Relaxed structures: Fm-3m MgO(100) on Pnnm OsSb2(110)

10 cells of MgO(100) on 3 of OsSb2(110), with [021] along [1-10]; the film is strained by +3.4% and −4.2% in the plane and +0.4% along its normal. The learned potential PET-MAD placed the film on the substrate, for up to three pairs of terminations. DFT then relaxed up to 6 Å on each side of the interface, with the rest of the substrate held and the rest of the film rigid, and the same atoms of each slab alone.

The interface (90 Mg, 90 O, 30 Os and 60 Sb atoms), relaxed in r2SCAN+rVV10:
270
Lattice="0 8.9629 0 -9.6767 0 0 0 0 56" pbc="T T F"
Sb -6.454 3.891 7.568
Sb -3.228 3.891 7.568
Sb -0.003 3.891 7.568
Sb -8.066 8.832 8.518
Sb -4.84 8.832 8.518
Sb -1.615 8.832 8.518
Os -8.068 2.426 9.204
Os -4.843 2.426 9.204
Os -1.617 2.426 9.204
Os -6.454 6.877 9.3
Os -3.228 6.877 9.3
Os -0.002 6.877 9.3
Sb -8.064 4.96 10.12
Sb -4.838 4.96 10.12
Sb -1.613 4.96 10.12
Sb -6.451 1.857 11.256
Sb -3.226 1.857 11.256
Sb 0 1.857 11.256
Sb -6.452 7.958 11.668
Sb -3.227 7.958 11.668
Sb -0.001 7.958 11.668
Sb -8.064 4.855 12.94
Sb -4.838 4.855 12.94
Sb -1.613 4.855 12.94
Os -6.451 2.887 13.728
Os -3.226 2.887 13.728
Os 0 2.887 13.728
Os -8.064 7.368 13.728
Os -4.838 7.368 13.728
Os -1.613 7.368 13.728
Sb -8.064 0.919 14.517
Sb -4.838 0.919 14.517
Sb -1.613 0.919 14.517
Sb -6.451 6.819 15.775
Sb -3.226 6.819 15.775
Sb 0 6.819 15.775
Sb -6.451 3.968 16.131
Sb -3.226 3.968 16.131
Sb 0 3.968 16.131
Sb -8.064 0.905 17.389
Sb -4.838 0.905 17.389
Sb -1.613 0.905 17.389
Os -8.064 3.418 18.178
Os -4.838 3.418 18.178
Os -1.613 3.418 18.178
Os -6.451 7.9 18.178
Os -3.226 7.9 18.178
Os 0 7.9 18.178
Sb -8.064 5.932 18.966
Sb -4.838 5.932 18.966
Sb -1.613 5.932 18.966
Sb -6.451 2.869 20.225
Sb -3.226 2.869 20.225
Sb 0 2.869 20.225
Sb -6.451 0.018 20.58
Sb -3.226 0.018 20.58
Sb 0 0.018 20.58
Sb -8.064 5.918 21.839
Sb -4.838 5.918 21.839
Sb -1.613 5.918 21.839
Os -6.451 3.95 22.628
Os -3.226 3.95 22.628
Os 0 3.95 22.628
Os -8.064 8.431 22.628
Os -4.838 8.431 22.628
Os -1.613 8.431 22.628
Sb -8.064 1.982 23.416
Sb -4.838 1.982 23.416
Sb -1.613 1.982 23.416
Sb -3.224 7.841 24.686
Sb -9.672 7.861 24.695
Sb -6.445 7.858 24.695
Sb -9.665 5.001 25.075
Sb -6.441 5.001 25.08
Sb -3.221 4.994 25.077
Sb -8.046 1.904 26.209
Sb -4.8 1.903 26.234
Sb -1.625 1.902 26.232
Os -9.667 0.006 27.04
Os -3.215 8.907 27.017
Os -6.438 8.96 27.031
Os -8.052 4.441 27.133
Os -4.822 4.451 27.145
Os -1.607 4.455 27.128
Sb -8.053 7.009 27.932
Sb -1.596 7.006 27.926
Sb -4.837 7.007 27.973
Sb -9.661 2.952 28.678
Sb -6.425 2.953 28.692
Sb -3.189 3.131 28.785
Mg -9.127 0.249 31.616
O -4.292 0.251 31.614
Mg -6.222 1.14 31.628
O -1.387 1.147 31.628
O -8.152 2.045 31.629
O -5.251 2.948 31.616
O -2.361 3.842 31.575
O -9.132 4.73 31.606
Mg -4.307 4.753 31.647
O -6.228 5.628 31.607
Mg -1.382 5.639 31.612
Mg -8.158 6.529 31.611
O -3.319 6.524 31.596
Mg -5.26 7.428 31.605
O -0.416 7.422 31.595
O -7.193 8.319 31.602
Mg -2.355 8.32 31.613
Mg -3.317 2.02 31.651
Mg -0.412 2.928 31.673
Mg -7.205 3.847 31.671
Mg -4.288 0.247 33.723
O -9.124 0.251 33.732
Mg -1.382 1.141 33.73
O -6.22 1.15 33.733
Mg -8.152 2.038 33.736
O -3.319 2.049 33.733
Mg -5.253 2.94 33.737
O -0.422 2.945 33.738
O -7.19 3.84 33.741
Mg -2.356 3.841 33.736
Mg -9.13 4.74 33.732
O -4.285 4.734 33.731
Mg -6.225 5.638 33.729
O -1.387 5.627 33.722
O -8.16 6.525 33.727
Mg -3.319 6.531 33.72
O -5.255 7.42 33.728
Mg -0.416 7.423 33.717
Mg -7.19 8.318 33.717
O -2.351 8.316 33.73
Mg -9.122 0.25 35.835
O -4.284 0.253 35.835
Mg -6.219 1.147 35.836
O -1.382 1.149 35.836
O -8.156 2.045 35.837
Mg -3.316 2.044 35.837
O -5.252 2.942 35.837
Mg -0.414 2.941 35.838
Mg -7.188 3.839 35.839
O -2.35 3.839 35.836
O -9.125 4.735 35.836
Mg -4.285 4.737 35.838
O -6.22 5.631 35.836
Mg -1.383 5.633 35.836
Mg -8.156 6.529 35.834
O -3.316 6.526 35.834
Mg -5.252 7.424 35.834
O -0.414 7.422 35.833
O -7.187 8.319 35.834
Mg -2.349 8.318 35.834
O -9.121 0.253 37.941
Mg -4.282 0.253 37.941
O -6.218 1.149 37.941
Mg -1.379 1.149 37.941
Mg -8.153 2.046 37.941
O -3.314 2.046 37.941
Mg -5.25 2.942 37.941
O -0.411 2.942 37.941
O -7.185 3.838 37.941
Mg -2.347 3.838 37.941
Mg -9.121 4.735 37.941
O -4.282 4.735 37.941
Mg -6.218 5.631 37.941
O -1.379 5.631 37.941
O -8.153 6.527 37.941
Mg -3.314 6.527 37.941
O -5.25 7.424 37.941
Mg -0.411 7.424 37.941
Mg -7.185 8.32 37.941
O -2.347 8.32 37.941
Mg -9.121 0.253 40.041
O -4.282 0.253 40.041
Mg -6.218 1.149 40.041
O -1.379 1.149 40.041
O -8.153 2.046 40.041
Mg -3.314 2.046 40.041
O -5.25 2.942 40.041
Mg -0.411 2.942 40.041
Mg -7.185 3.838 40.041
O -2.347 3.838 40.041
O -9.121 4.735 40.041
Mg -4.282 4.735 40.041
O -6.218 5.631 40.041
Mg -1.379 5.631 40.041
Mg -8.153 6.527 40.041
O -3.314 6.527 40.041
Mg -5.25 7.424 40.041
O -0.411 7.424 40.041
O -7.185 8.32 40.041
Mg -2.347 8.32 40.041
O -9.121 0.253 42.142
Mg -4.282 0.253 42.142
O -6.218 1.149 42.142
Mg -1.379 1.149 42.142
Mg -8.153 2.046 42.142
O -3.314 2.046 42.142
Mg -5.25 2.942 42.142
O -0.411 2.942 42.142
O -7.185 3.838 42.142
Mg -2.347 3.838 42.142
Mg -9.121 4.735 42.142
O -4.282 4.735 42.142
Mg -6.218 5.631 42.142
O -1.379 5.631 42.142
O -8.153 6.527 42.142
Mg -3.314 6.527 42.142
O -5.25 7.424 42.142
Mg -0.411 7.424 42.142
Mg -7.185 8.32 42.142
O -2.347 8.32 42.142
Mg -9.124 0.253 44.244
O -4.284 0.253 44.228
Mg -6.221 1.15 44.244
O -1.381 1.149 44.228
O -8.155 2.045 44.228
Mg -3.318 2.046 44.244
O -5.252 2.942 44.228
Mg -0.415 2.942 44.244
Mg -7.189 3.839 44.244
O -2.349 3.838 44.228
O -9.122 4.734 44.228
Mg -4.286 4.735 44.244
O -6.219 5.631 44.228
Mg -1.383 5.631 44.244
Mg -8.157 6.527 44.244
O -3.316 6.527 44.228
Mg -5.254 7.424 44.244
O -0.413 7.423 44.228
O -7.187 8.319 44.228
Mg -2.351 8.32 44.244
O -9.124 0.253 46.323
Mg -4.285 0.251 46.341
O -6.221 1.149 46.323
Mg -1.382 1.148 46.341
Mg -8.155 2.044 46.341
O -3.318 2.045 46.323
Mg -5.252 2.94 46.341
O -0.415 2.941 46.323
O -7.188 3.838 46.323
Mg -2.349 3.837 46.341
Mg -9.123 4.733 46.341
O -4.285 4.734 46.323
Mg -6.22 5.629 46.341
O -1.383 5.63 46.323
O -8.156 6.527 46.323
Mg -3.317 6.526 46.341
O -5.253 7.423 46.323
Mg -0.414 7.422 46.341
Mg -7.188 8.318 46.341
O -2.35 8.319 46.323
Mg -9.124 0.253 48.431
O -4.285 0.253 48.447
Mg -6.221 1.149 48.431
O -1.382 1.149 48.447
O -8.156 2.046 48.447
Mg -3.318 2.045 48.431
O -5.253 2.942 48.447
Mg -0.415 2.942 48.431
Mg -7.189 3.838 48.431
O -2.35 3.838 48.447
O -9.124 4.735 48.447
Mg -4.286 4.734 48.431
O -6.221 5.631 48.447
Mg -1.383 5.631 48.431
Mg -8.156 6.527 48.431
O -3.318 6.527 48.447
Mg -5.253 7.423 48.431
O -0.415 7.423 48.447
O -7.188 8.32 48.447
Mg -2.35 8.319 48.431

The strained slab of Fm-3m MgO(100) alone (90 Mg and 90 O atoms), relaxed in r2SCAN+rVV10:
180
Lattice="0 8.9629 0 -9.6767 0 0 0 0 30.24" pbc="T T F"
Mg -9.083 0.261 6.723
O -4.244 0.261 6.683
Mg -6.18 1.157 6.723
O -1.341 1.157 6.683
O -8.115 2.053 6.683
Mg -3.277 2.053 6.723
O -5.212 2.95 6.683
Mg -0.373 2.95 6.723
Mg -7.147 3.846 6.723
O -2.309 3.846 6.683
O -9.082 4.742 6.683
Mg -4.244 4.742 6.723
O -6.179 5.639 6.683
Mg -1.341 5.639 6.723
Mg -8.115 6.535 6.723
O -3.276 6.535 6.683
Mg -5.212 7.431 6.723
O -0.373 7.431 6.683
O -7.147 8.328 6.683
Mg -2.309 8.327 6.723
O -9.082 0.261 8.814
Mg -4.244 0.261 8.807
O -6.179 1.157 8.814
Mg -1.341 1.157 8.807
Mg -8.115 2.053 8.807
O -3.276 2.053 8.814
Mg -5.212 2.95 8.807
O -0.373 2.95 8.814
O -7.147 3.846 8.814
Mg -2.309 3.846 8.807
Mg -9.082 4.742 8.807
O -4.244 4.742 8.814
Mg -6.179 5.639 8.807
O -1.341 5.639 8.814
O -8.115 6.535 8.814
Mg -3.276 6.535 8.807
O -5.212 7.431 8.814
Mg -0.373 7.431 8.807
Mg -7.147 8.327 8.807
O -2.309 8.328 8.814
Mg -9.082 0.261 10.916
O -4.244 0.261 10.915
Mg -6.179 1.157 10.916
O -1.341 1.157 10.915
O -8.115 2.053 10.915
Mg -3.276 2.053 10.916
O -5.212 2.95 10.915
Mg -0.373 2.95 10.916
Mg -7.147 3.846 10.916
O -2.308 3.846 10.915
O -9.082 4.742 10.915
Mg -4.244 4.742 10.916
O -6.179 5.638 10.915
Mg -1.341 5.638 10.916
Mg -8.115 6.535 10.916
O -3.276 6.535 10.915
Mg -5.212 7.431 10.916
O -0.373 7.431 10.915
O -7.147 8.327 10.915
Mg -2.309 8.327 10.916
O -9.082 0.261 13.02
Mg -4.244 0.261 13.02
O -6.179 1.157 13.02
Mg -1.341 1.157 13.02
Mg -8.114 2.053 13.02
O -3.276 2.053 13.02
Mg -5.211 2.95 13.02
O -0.373 2.95 13.02
O -7.147 3.846 13.02
Mg -2.308 3.846 13.02
Mg -9.082 4.742 13.02
O -4.244 4.742 13.02
Mg -6.179 5.638 13.02
O -1.341 5.638 13.02
O -8.114 6.535 13.02
Mg -3.276 6.535 13.02
O -5.211 7.431 13.02
Mg -0.373 7.431 13.02
Mg -7.147 8.327 13.02
O -2.308 8.327 13.02
Mg -9.082 0.261 15.12
O -4.244 0.261 15.12
Mg -6.179 1.157 15.12
O -1.341 1.157 15.12
O -8.114 2.053 15.12
Mg -3.276 2.053 15.12
O -5.211 2.95 15.12
Mg -0.373 2.95 15.12
Mg -7.147 3.846 15.12
O -2.308 3.846 15.12
O -9.082 4.742 15.12
Mg -4.244 4.742 15.12
O -6.179 5.638 15.12
Mg -1.341 5.638 15.12
Mg -8.114 6.535 15.12
O -3.276 6.535 15.12
Mg -5.211 7.431 15.12
O -0.373 7.431 15.12
O -7.147 8.327 15.12
Mg -2.308 8.327 15.12
O -9.082 0.261 17.221
Mg -4.244 0.261 17.221
O -6.179 1.157 17.221
Mg -1.341 1.157 17.221
Mg -8.114 2.053 17.221
O -3.276 2.053 17.221
Mg -5.211 2.95 17.221
O -0.373 2.95 17.221
O -7.147 3.846 17.221
Mg -2.308 3.846 17.221
Mg -9.082 4.742 17.221
O -4.244 4.742 17.221
Mg -6.179 5.638 17.221
O -1.341 5.638 17.221
O -8.114 6.535 17.221
Mg -3.276 6.535 17.221
O -5.211 7.431 17.221
Mg -0.373 7.431 17.221
Mg -7.147 8.327 17.221
O -2.308 8.327 17.221
Mg -9.086 0.261 19.323
O -4.245 0.26 19.306
Mg -6.183 1.157 19.323
O -1.342 1.157 19.306
O -8.116 2.053 19.306
Mg -3.28 2.054 19.323
O -5.213 2.949 19.306
Mg -0.377 2.95 19.323
Mg -7.151 3.846 19.323
O -2.31 3.845 19.306
O -9.084 4.742 19.306
Mg -4.248 4.742 19.323
O -6.181 5.638 19.306
Mg -1.344 5.639 19.323
Mg -8.118 6.535 19.323
O -3.278 6.534 19.306
Mg -5.215 7.431 19.323
O -0.375 7.431 19.306
O -7.148 8.327 19.306
Mg -2.312 8.328 19.323
O -9.085 0.26 21.402
Mg -4.246 0.259 21.42
O -6.182 1.156 21.402
Mg -1.343 1.155 21.42
Mg -8.117 2.051 21.42
O -3.279 2.053 21.402
Mg -5.214 2.948 21.42
O -0.376 2.949 21.402
O -7.15 3.845 21.402
Mg -2.311 3.844 21.42
Mg -9.085 4.74 21.42
O -4.247 4.742 21.402
Mg -6.182 5.637 21.42
O -1.344 5.638 21.402
O -8.118 6.534 21.402
Mg -3.279 6.533 21.42
O -5.215 7.43 21.402
Mg -0.376 7.429 21.42
Mg -7.149 8.326 21.42
O -2.312 8.327 21.402
Mg -9.086 0.26 23.51
O -4.247 0.261 23.526
Mg -6.183 1.157 23.51
O -1.344 1.157 23.526
O -8.117 2.053 23.526
Mg -3.28 2.053 23.51
O -5.215 2.95 23.526
Mg -0.377 2.949 23.51
Mg -7.15 3.845 23.51
O -2.311 3.846 23.526
O -9.085 4.742 23.526
Mg -4.247 4.742 23.51
O -6.182 5.638 23.526
Mg -1.344 5.638 23.51
Mg -8.118 6.534 23.51
O -3.279 6.535 23.526
Mg -5.215 7.431 23.51
O -0.376 7.431 23.526
O -7.15 8.327 23.526
Mg -2.312 8.327 23.51
